Relaxed surfaces of Na5PI2 (R-3m)

Miller indices refer to the conventional cell with roughly a = 4.7 Å, c = 36.6 Å. A slab's termination, or an adsorbate's site, needn't be the most stable one. Unless it was free, the lattice is the bulk crystal's, which may come from another functional.

A (10-14) slab (6 I, 15 Na and 3 P atoms), relaxed in r2SCAN:
24
Lattice="4.9014 0 0 0 13.4901 0 0 0 24.7933" pbc="T T F"
Na 2.451 12.921 7.126
Na 0 2.727 7.655
I 2.451 4.787 8.147
P 0 0.131 8.361
Na 0 6.89 8.959
I 2.451 9.012 9.208
Na 0 11.127 9.436
Na 2.451 1.019 9.62
Na 0 0.765 11.275
Na 2.451 4.258 11.306
I 0 6.271 12.047
P 2.451 1.781 12.397
Na 2.451 8.526 12.397
I 0 10.781 12.746
Na 0 2.797 13.518
Na 2.451 12.793 13.487
Na 2.451 2.542 15.173
Na 0 5.925 15.358
I 2.451 8.04 15.585
Na 0 10.162 15.835
P 0 3.431 16.433
I 2.451 12.265 16.646
Na 0 0.835 17.139
Na 2.451 4.13 17.667

A (0001) slab (4 I, 10 Na and 2 P atoms), relaxed in r2SCAN:
16
Lattice="4.9014 0 0 0 8.4894 0 0 0 27.0655" pbc="T T F"
Na 0 8.472 8.259
I 0 2.792 9.123
I 2.451 7.041 9.212
Na 2.451 1.659 10.843
Na 0 5.434 10.837
Na 2.451 7.068 12.971
Na 0 2.832 13.186
P 2.451 1.415 13.533
P 0 5.66 13.533
Na 0 8.487 13.88
Na 2.451 4.251 14.095
Na 2.451 1.171 16.223
Na 0 5.886 16.228
I 0 0.038 17.942
I 2.451 4.278 17.853
Na 0 2.847 18.806

A (10-11) slab (12 I, 30 Na and 6 P atoms), relaxed in r2SCAN:
48
Lattice="9.8027 0 0 -2.4507 12.3269 0 0 0 27.4699" pbc="T T F"
Na 0.01 11.901 8.079
Na 4.891 11.929 8.05
Na 2.436 6.41 8.246
I 4.87 7.95 8.836
I 0.032 7.997 8.83
P -0.003 0.019 9.405
P 4.904 0.087 9.412
Na -0.127 2.685 9.423
Na 5.028 2.744 9.442
Na 7.337 9.66 9.747
Na 2.466 9.757 9.877
I 2.429 4.384 10.485
I 7.373 4.533 10.564
Na 2.439 0.653 10.835
Na 7.362 0.523 10.863
Na -0.079 6.507 11.666
Na 4.988 6.488 11.68
Na 7.36 12.148 12.357
Na 2.444 12.28 12.362
I 2.455 8.301 12.857
I 7.352 8.404 12.884
Na 7.397 3.169 13.408
Na 2.402 3.177 13.503
P 2.451 0.487 13.735
P 7.352 0.487 13.735
Na 0.049 10.125 13.967
Na 4.856 10.132 14.062
I 4.902 4.897 14.586
I -0.004 5 14.613
Na 0.007 1.021 15.108
Na 4.893 1.153 15.113
Na 2.529 6.794 15.804
Na 7.265 6.813 15.79
Na 2.462 0.321 16.635
Na 7.342 0.451 16.607
I 4.881 8.768 16.906
I 0.022 8.918 16.985
Na -0.015 3.544 17.593
Na 4.916 3.641 17.723
Na 2.578 10.617 18.047
Na 7.226 10.557 18.028
P -0.003 0.888 18.058
P 4.904 0.955 18.065
I 2.419 5.304 18.64
I 7.383 5.352 18.634
Na 0.015 6.892 19.224
Na 2.441 1.4 19.391
Na 7.362 1.373 19.42

A (10-17) slab (8 I, 20 Na and 4 P atoms), relaxed in r2SCAN with the first 9 atoms held:
32
Lattice="4.9014 0 0 -2.4507 15.7495 0 0 0 28.1193" pbc="T T F"
P 2.451 2.669 12.409
Na 0 3.927 13.212
Na 0 7.44 14.011
Na 2.451 0.569 14.109
I 2.451 9.624 14.063
Na 0 11.879 14.06
I 2.451 14.133 14.056
Na 2.451 4.081 14.907
P 0 5.339 15.71
I 2.451 4.348 7.336
Na 0 2.036 7.425
Na 0 6.113 7.764
Na 0 14.511 8.2
P 2.451 15.674 9.021
Na 2.451 1.199 9.935
I 0 7.17 10.588
I 0 11.584 10.7
Na 2.451 4.828 10.811
Na 2.451 13.684 10.869
Na 2.451 9.534 11.01
Na 0 1.413 11.597
Na 2.451 6.662 16.575
I 2.451 0.957 17.179
I 0 12.278 17.243
Na 2.451 14.551 17.213
Na 0 3.203 17.523
Na 2.451 10.216 17.474
Na 0 6.594 18.374
P 2.451 8.071 19.113
Na 0 9.137 20.043
I 0 4.025 20.476
Na 2.451 5.822 20.706
